Relaxed crystal structures

GaGeO3 (P-31m), relaxed in r2SCAN:
{"group": "P-31m", "cell": {"a": 4.882, "c": 6.105}, "sites": [["Ga", "2e", 0, 0, 0.3039], ["Ge", "2c", "1/3", "2/3", 0], ["O", "6k", 0.3557, 0, 0.1698]]}

AlMoO3 (P-31m), relaxed in r2SCAN:
{"group": "P-31m", "cell": {"a": 5.013, "c": 5.381}, "sites": [["Mo", "2e", 0, 0, 0.2933], ["Al", "2c", "1/3", "2/3", 0], ["O", "6k", 0.3692, 0, 0.1958]]}

CrGeO3 (P-31m), relaxed in r2SCAN:
{"group": "P-31m", "cell": {"a": 4.929, "c": 5.908}, "sites": [["Ge", "2e", 0, 0, 0.2951], ["Cr", "2c", "1/3", "2/3", 0], ["O", "6k", 0.3379, 0, 0.1881]]}

MoBO3 (R-3c), relaxed in PBE0:
{"group": "R-3c", "cell": {"a": 4.767, "c": 15.191}, "sites": [["Mo", "6b", 0, 0, 0], ["B", "6a", 0, 0, 0.25], ["O", "18e", 0.2881, 0, 0.25]]}

MoBO3 (P6322), relaxed in r2SCAN:
{"group": "P6_322", "cell": {"a": 4.717, "c": 5.272}, "sites": [["Mo", "2c", "1/3", "2/3", 0.25], ["B", "2a", 0, 0, 0], ["O", "6g", 0.2921, 0, 0]]}
